Relaxed structures from a DFT study of gaseous TiCpH; name: (cyclopentadienyl)hydridotitanium

They can include metastable forms and fragments. An ion may have rearranged or come apart. Learned potentials proposed many of the starting structures.

The neutral form of TiCpH (5 C, 6 H and 1 Ti atoms, triplet), relaxed in ωB97X-D3(BJ):
12
pbc="F F F"
Ti 0.991 0.427 -1.103
C -1.199 0.223 -0.355
C -0.642 -1.08 -0.315
C 0.386 -1.086 0.655
C 0.47 0.206 1.215
C -0.507 1.019 0.594
H -2.02 0.545 -0.979
H -0.953 -1.924 -0.914
H 1.011 -1.93 0.912
H 1.165 0.521 1.981
H -0.704 2.059 0.817
H 2.001 1.021 -2.508

The cation of TiCpH (5 C, 6 H and 1 Ti atoms, charge +1, doublet), relaxed in ωB97X-D3(BJ):
12
pbc="F F F"
Ti 0.928 0.419 -1.073
C -1.205 0.233 -0.358
C -0.634 -1.07 -0.339
C 0.408 -1.076 0.623
C 0.485 0.215 1.197
C -0.508 1.027 0.593
H -2.03 0.558 -0.978
H -0.941 -1.909 -0.949
H 1.047 -1.916 0.863
H 1.193 0.533 1.952
H -0.702 2.068 0.819
H 1.958 0.918 -2.348

The anion of TiCpH (5 C, 6 H and 1 Ti atoms, charge -1, quartet), relaxed in ωB97X-D3(BJ):
12
pbc="F F F"
Ti 0.984 0.425 -1.1
C 0.198 -1.229 0.39
C 0.578 -0.102 1.166
C -0.277 0.978 0.818
C -1.185 0.518 -0.173
C -0.892 -0.847 -0.437
H 0.649 -2.211 0.433
H 1.369 -0.074 1.902
H -0.251 1.972 1.243
H -1.972 1.099 -0.634
H -1.416 -1.486 -1.134
H 2.215 0.956 -2.474
